Relaxed structures from a DFT study of the reaction O-WF5* + AlEt3 → O-WEtF4* + AlEt2F (ligand swap with a co-reactant; following O-H* + WF6 → O-WF5* + HF; the grafted W is bonded to one O of the surface) on α-cristobalite SiO2(101) with 4.9 single silanols per nm²

They can include metastable forms and reference structures, such as a clean host or a free molecule. Learned potentials proposed many of the starting structures, and made any amorphous part.

A slab (C2F4H20O64Si32W), relaxed in r2SCAN+rVV10 with the first 40 atoms held:
123
Lattice="12.8567 0 0 -2.0524 12.6918 0 0 0 27.5" pbc="T T F"
H 7.08 2.814 6
H 3.353 5.987 6
H -0.375 9.16 6
H 8.755 12.333 6
H 1.73 0.184 6.474
H 10.859 3.357 6.474
H 7.132 6.53 6.474
H 3.405 9.703 6.474
O 5.86 1.102 7.332
O 2.133 4.275 7.332
O 11.262 7.448 7.332
O 7.535 10.621 7.332
Si 6.589 2.542 7.355
Si 2.862 5.715 7.355
Si -0.866 8.888 7.355
Si 8.264 12.061 7.355
Si 2.254 0.294 7.843
O 9.266 0.518 7.774
Si 11.383 3.467 7.843
O 5.539 3.691 7.774
Si 7.656 6.64 7.843
O 1.812 6.864 7.774
Si 3.929 9.813 7.843
O 10.942 10.037 7.774
O 0 2.816 7.898
O 9.129 5.989 7.898
O 5.402 9.162 7.898
O 1.675 12.335 7.898
Si 5.232 0.017 8.345
O 2.383 1.84 8.29
Si 1.505 3.19 8.345
O 11.512 5.013 8.29
Si 10.634 6.363 8.345
O 7.785 8.186 8.29
Si 6.907 9.536 8.345
O 4.058 11.358 8.29
O 7.806 2.577 8.414
O 4.078 5.75 8.414
O 0.351 8.923 8.414
O 9.48 12.096 8.414
Si 9.109 1.722 8.846
Si 10.775 11.236 8.849
O 10.408 2.678 8.864
Si 5.378 4.892 8.855
O 6.679 5.849 8.862
Si 1.649 8.065 8.855
O 2.953 9.02 8.864
O -0.775 12.188 8.866
O 5.241 0.646 9.831
O 1.54 3.826 9.827
O 10.667 7.015 9.818
O 6.914 10.168 9.832
O 8.948 1.144 10.348
O 10.528 10.653 10.332
O 5.207 4.309 10.352
O 1.451 7.5 10.356
O 9.213 5.348 11.217
Si 4.586 0.4 11.284
O 0.139 2.133 11.253
Si 0.896 3.565 11.28
Si 10.003 6.761 11.259
O 5.506 8.512 11.308
Si 6.293 9.92 11.297
O 1.77 11.668 11.275
O 3.582 1.605 11.646
O -0.142 4.754 11.619
O 8.985 7.96 11.61
O 5.279 11.135 11.654
Si 11.08 10.822 11.843
Si 9.47 1.381 11.862
Si 5.697 4.516 11.885
Si 1.947 7.678 11.889
O -0.311 10.163 11.95
O 10.922 0.743 12.126
O 7.174 3.904 12.122
O 3.42 7.055 12.081
O 9.579 2.944 12.232
O -1.621 12.381 12.234
O 5.808 6.08 12.262
O 2.059 9.234 12.314
O 5.789 0.441 12.376
Si 12.482 1.078 12.378
O 2.054 3.596 12.408
Si 8.716 4.305 12.358
O 11.167 6.759 12.382
Si 4.951 7.443 12.404
O 7.474 9.967 12.398
Si 1.193 10.598 12.355
Si -0.374 5.894 12.749
Si 5.086 12.332 12.705
O 8.402 0.624 12.821
Si 3.376 2.742 12.79
O 4.662 3.722 12.838
O 0.905 6.876 12.836
Si 8.776 9.078 12.766
O 10.062 10.056 12.841
O 8.943 4.977 13.825
O 1.27 11.34 13.785
O -0.148 1.722 13.855
O 5.056 8.067 13.893
H 0.752 1.665 14.206
O 3.037 2.08 14.228
H 9.853 4.954 14.153
O -0.75 5.198 14.174
O 8.435 8.37 14.186
O 4.88 11.692 14.211
H 8.756 7.474 14.333
H 5.929 8.217 14.272
H -0.287 4.39 14.415
H 3.649 1.441 14.619
H 1.544 10.897 14.594
H 7.354 1.495 15.238
F 5.05 0.345 15.532
H 7.296 12.629 15.55
F 2.786 10.724 16.047
W 4.362 11.773 15.965
C 7.475 0.911 16.152
F 5.589 10.43 16.305
C 8.94 0.518 16.378
H 9.54 1.431 16.454
H 7.068 1.481 16.986
H 7.028 12.646 17.301
F 4.27 11.942 17.812

A slab (C2F4H20O64Si32W), relaxed in r2SCAN+rVV10 with the first 40 atoms held:
123
Lattice="12.8567 0 0 -2.0524 12.6918 0 0 0 27.5" pbc="T T F"
H 7.08 2.814 6
H 3.353 5.987 6
H -0.375 9.16 6
H 8.755 12.333 6
H 1.73 0.184 6.474
H 10.859 3.357 6.474
H 7.132 6.53 6.474
H 3.405 9.703 6.474
O 5.86 1.102 7.332
O 2.133 4.275 7.332
O 11.262 7.448 7.332
O 7.535 10.621 7.332
Si 6.589 2.542 7.355
Si 2.862 5.715 7.355
Si -0.866 8.888 7.355
Si 8.264 12.061 7.355
Si 2.254 0.294 7.843
O 9.266 0.518 7.774
Si 11.383 3.467 7.843
O 5.539 3.691 7.774
Si 7.656 6.64 7.843
O 1.812 6.864 7.774
Si 3.929 9.813 7.843
O 10.942 10.037 7.774
O 0 2.816 7.898
O 9.129 5.989 7.898
O 5.402 9.162 7.898
O 1.675 12.335 7.898
Si 5.232 0.017 8.345
O 2.383 1.84 8.29
Si 1.505 3.19 8.345
O 11.512 5.013 8.29
Si 10.634 6.363 8.345
O 7.785 8.186 8.29
Si 6.907 9.536 8.345
O 4.058 11.358 8.29
O 7.806 2.577 8.414
O 4.078 5.75 8.414
O 0.351 8.923 8.414
O 9.48 12.096 8.414
Si 9.109 1.722 8.848
Si 10.775 11.236 8.849
O 10.408 2.678 8.864
Si 5.378 4.89 8.852
O 6.678 5.849 8.863
Si 1.651 8.066 8.858
O 2.954 9.021 8.863
O -0.774 12.187 8.866
O 5.24 0.646 9.831
O 1.537 3.833 9.823
O 10.681 7.012 9.817
O 6.901 10.172 9.834
O 5.199 4.289 10.34
O 10.517 10.654 10.33
O 8.948 1.149 10.352
O 1.472 7.509 10.365
O 0.151 2.125 11.244
O 9.218 5.335 11.198
Si 4.588 0.394 11.285
Si 0.895 3.563 11.274
Si 10.009 6.747 11.251
O 5.497 8.508 11.295
Si 6.29 9.915 11.303
O 1.783 11.657 11.273
O -0.149 4.747 11.618
O 8.985 7.946 11.586
O 3.579 1.595 11.653
O 5.281 11.118 11.707
Si 11.077 10.816 11.84
Si 9.474 1.382 11.867
Si 5.697 4.496 11.868
Si 1.948 7.686 11.906
O -0.312 10.163 11.926
O 10.928 0.747 12.12
O 7.177 3.89 12.098
O 3.422 7.07 12.131
O 9.585 2.945 12.242
O 5.811 6.064 12.222
O -1.626 12.372 12.24
Si 8.714 4.301 12.345
O 2.052 9.24 12.342
O 5.793 0.441 12.375
Si 12.488 1.077 12.375
O 2.061 3.607 12.392
O 11.162 6.748 12.385
Si 4.969 7.43 12.394
O 7.477 9.941 12.399
Si 1.182 10.604 12.36
Si 8.784 9.055 12.749
Si 5.087 12.34 12.73
O 8.409 0.622 12.826
Si 3.371 2.742 12.785
O 4.667 3.712 12.833
Si -0.376 5.884 12.751
O 0.9 6.872 12.835
O 10.067 10.034 12.836
O -0.135 1.735 13.844
O 8.924 5.002 13.803
O 1.196 11.352 13.785
O 5.177 8.031 13.888
H 0.766 1.675 14.195
O 3.01 2.098 14.225
H 9.82 4.94 14.163
O -0.744 5.187 14.176
H 6.092 8.115 14.189
O 8.442 8.314 14.158
H 8.762 7.411 14.271
O 4.854 11.75 14.26
H -0.306 4.358 14.396
H 3.621 1.468 14.63
H 1.622 11.005 14.579
F 5.091 0.513 15.429
H 6.957 10.075 15.633
H 4.52 9.297 15.831
F 2.739 10.891 15.975
W 4.345 11.928 16.01
F 6 12.664 16.365
C 4.975 9.985 16.546
C 6.493 9.825 16.588
H 6.736 8.78 16.803
H 6.955 10.443 17.356
H 4.503 9.789 17.515
F 3.965 12.506 17.724

A slab (C2F4H20O64Si32W), relaxed in r2SCAN+rVV10 with the first 40 atoms held:
123
Lattice="12.8567 0 0 -2.0524 12.6918 0 0 0 27.5" pbc="T T F"
H 7.08 2.814 6
H 3.353 5.987 6
H -0.375 9.16 6
H 8.755 12.333 6
H 1.73 0.184 6.474
H 10.859 3.357 6.474
H 7.132 6.53 6.474
H 3.405 9.703 6.474
O 5.86 1.102 7.332
O 2.133 4.275 7.332
O 11.262 7.448 7.332
O 7.535 10.621 7.332
Si 6.589 2.542 7.355
Si 2.862 5.715 7.355
Si -0.866 8.888 7.355
Si 8.264 12.061 7.355
Si 2.254 0.294 7.843
O 9.266 0.518 7.774
Si 11.383 3.467 7.843
O 5.539 3.691 7.774
Si 7.656 6.64 7.843
O 1.812 6.864 7.774
Si 3.929 9.813 7.843
O 10.942 10.037 7.774
O 0 2.816 7.898
O 9.129 5.989 7.898
O 5.402 9.162 7.898
O 1.675 12.335 7.898
Si 5.232 0.017 8.345
O 2.383 1.84 8.29
Si 1.505 3.19 8.345
O 11.512 5.013 8.29
Si 10.634 6.363 8.345
O 7.785 8.186 8.29
Si 6.907 9.536 8.345
O 4.058 11.358 8.29
O 7.806 2.577 8.414
O 4.078 5.75 8.414
O 0.351 8.923 8.414
O 9.48 12.096 8.414
Si 9.109 1.722 8.846
Si 10.777 11.236 8.85
O 10.409 2.678 8.865
Si 5.379 4.893 8.855
O 6.68 5.849 8.862
Si 1.646 8.064 8.851
O 2.952 9.018 8.865
O -0.775 12.19 8.865
O 5.241 0.639 9.834
O 1.539 3.824 9.829
O 10.664 7.021 9.816
O 6.923 10.163 9.833
O 8.947 1.146 10.349
O 1.422 7.486 10.34
O 10.554 10.651 10.337
O 5.209 4.318 10.355
O 9.22 5.358 11.222
Si 4.595 0.409 11.293
O 0.137 2.14 11.262
Si 0.898 3.569 11.284
Si 10.009 6.771 11.263
O 5.51 8.526 11.325
Si 6.302 9.93 11.3
O 1.768 11.684 11.313
O 3.597 1.623 11.645
O -0.138 4.759 11.628
O 8.993 7.97 11.624
O 5.295 11.157 11.635
Si 9.473 1.387 11.861
Si 5.707 4.531 11.884
Si 1.952 7.659 11.86
Si 11.096 10.829 11.851
O 3.422 7.02 11.999
O -0.298 10.169 11.996
O 10.923 0.74 12.12
O 7.181 3.912 12.114
O 9.589 2.951 12.225
O -1.608 12.391 12.232
O 5.821 6.094 12.266
O 2.082 9.217 12.272
O 5.796 0.448 12.384
Si 12.481 1.079 12.38
O 2.056 3.598 12.414
Si 8.723 4.31 12.357
O 11.179 6.77 12.38
Si 4.931 7.439 12.389
O 7.479 9.977 12.405
Si 1.221 10.58 12.37
Si 5.095 12.339 12.703
O 8.405 0.638 12.827
Si 3.389 2.759 12.788
O 4.669 3.744 12.841
Si -0.366 5.904 12.753
O 0.922 6.876 12.835
Si 8.784 9.092 12.777
O 10.067 10.076 12.845
O 8.943 4.977 13.827
O 1.373 11.262 13.83
O -0.163 1.71 13.864
O 4.919 8.046 13.884
H 0.732 1.649 14.224
O 3.067 2.091 14.23
H 9.847 4.941 14.17
O -0.743 5.226 14.185
O 8.467 8.396 14.207
O 4.909 11.646 14.188
H 8.75 7.486 14.339
H 5.731 8.276 14.344
H -0.238 4.459 14.47
H 3.718 1.497 14.624
H 1.519 10.719 14.611
H 7.469 12.002 14.786
F 5.392 0.434 15.438
W 4.343 11.606 15.929
C 7.478 11.783 15.853
H 7.563 10.702 15.978
F 2.834 10.478 16.122
F 5.174 9.951 16.155
H 8.108 0.683 16.348
H 8.376 12.235 16.282
C 6.24 12.302 16.56
F 3.917 12.189 17.642
H 6.314 12.204 17.642

A slab (C2F4H20O64Si32W), relaxed in r2SCAN+rVV10 with the first 40 atoms held:
123
Lattice="12.8567 0 0 -2.0524 12.6918 0 0 0 27.5" pbc="T T F"
H 7.08 2.814 6
H 3.353 5.987 6
H -0.375 9.16 6
H 8.755 12.333 6
H 1.73 0.184 6.474
H 10.859 3.357 6.474
H 7.132 6.53 6.474
H 3.405 9.703 6.474
O 5.86 1.102 7.332
O 2.133 4.275 7.332
O 11.262 7.448 7.332
O 7.535 10.621 7.332
Si 6.589 2.542 7.355
Si 2.862 5.715 7.355
Si -0.866 8.888 7.355
Si 8.264 12.061 7.355
Si 2.254 0.294 7.843
O 9.266 0.518 7.774
Si 11.383 3.467 7.843
O 5.539 3.691 7.774
Si 7.656 6.64 7.843
O 1.812 6.864 7.774
Si 3.929 9.813 7.843
O 10.942 10.037 7.774
O 0 2.816 7.898
O 9.129 5.989 7.898
O 5.402 9.162 7.898
O 1.675 12.335 7.898
Si 5.232 0.017 8.345
O 2.383 1.84 8.29
Si 1.505 3.19 8.345
O 11.512 5.013 8.29
Si 10.634 6.363 8.345
O 7.785 8.186 8.29
Si 6.907 9.536 8.345
O 4.058 11.358 8.29
O 7.806 2.577 8.414
O 4.078 5.75 8.414
O 0.351 8.923 8.414
O 9.48 12.096 8.414
Si 9.109 1.722 8.845
Si 10.778 11.238 8.849
O 10.408 2.678 8.864
Si 5.377 4.891 8.853
O 6.678 5.848 8.863
Si 1.649 8.065 8.852
O 2.952 9.02 8.865
O -0.773 12.191 8.864
O 5.254 0.643 9.833
O 1.55 3.843 9.818
O 10.635 7.009 9.825
O 6.918 10.155 9.835
O 8.953 1.131 10.34
O 5.187 4.3 10.344
O 1.443 7.491 10.347
O 10.564 10.663 10.339
O 0.145 2.155 11.227
Si 4.614 0.408 11.292
Si 0.901 3.586 11.267
O 9.2 5.39 11.298
Si 10.003 6.795 11.295
O 5.493 8.53 11.343
Si 6.303 9.925 11.306
O 1.804 11.674 11.31
O 3.599 1.607 11.644
O -0.136 4.771 11.611
O 5.293 11.157 11.632
O 9.012 8.013 11.664
Si 9.49 1.391 11.845
Si -1.74 10.857 11.848
Si 5.703 4.503 11.868
Si 1.957 7.656 11.873
O 3.428 7.021 12.049
O -0.277 10.193 11.984
O 10.943 0.749 12.105
O 7.169 3.859 12.069
O 9.597 2.956 12.188
O 5.831 6.069 12.23
O -1.575 12.422 12.219
O 2.096 9.214 12.295
O 5.813 0.461 12.39
Si 12.498 1.102 12.356
O 2.062 3.609 12.393
Si 8.695 4.29 12.376
O 11.198 6.786 12.383
Si 4.957 7.414 12.399
O 7.479 9.986 12.406
Si 1.24 10.583 12.37
Si 5.116 12.347 12.694
O 8.431 0.636 12.819
Si 3.379 2.752 12.774
O 4.664 3.729 12.84
Si -0.363 5.899 12.756
O 0.926 6.875 12.841
Si 8.807 9.145 12.815
O 10.09 10.128 12.853
O -0.145 1.765 13.829
O 1.381 11.254 13.841
O 8.803 4.849 13.889
O 5.192 7.934 13.913
H 0.755 1.723 14.181
O 3.021 2.074 14.208
H 9.67 5.112 14.219
O -0.709 5.191 14.177
O 4.932 11.66 14.178
H -0.369 4.304 14.33
O 8.635 8.524 14.292
H 4.537 8.457 14.389
H 3.557 1.339 14.525
H 7.766 8.192 14.538
H 1.728 10.699 14.547
H 7.722 1.45 15.308
F 3.499 9.848 15.407
H 7.184 12.081 15.45
W 4.633 11.316 15.948
F 3.236 12.561 15.879
C 6.47 12.312 16.24
C 8.141 1.108 16.255
F 5.7 9.823 16.301
H 9.048 1.697 16.428
H 7.442 1.352 17.057
H 6.881 11.99 17.197
F 4.373 11.506 17.768

A molecule (AlC4FH10), relaxed in r2SCAN+rVV10:
16
AlC4FH10
F 1.296 -0.701 -1.23
Al 0.182 -0.098 -0.159
C 1.548 2.516 -0.323
C 0.402 1.765 0.368
H 1.413 2.544 -1.406
H 1.63 3.549 0.023
H 2.509 2.033 -0.142
H 0.534 1.796 1.458
H -0.549 2.288 0.203
C -1.119 -2.75 -0.129
C -1.205 -1.328 0.441
H -1.922 -3.391 0.243
H -1.18 -2.749 -1.219
H -0.173 -3.229 0.129
H -1.185 -1.359 1.538
H -2.182 -0.885 0.206
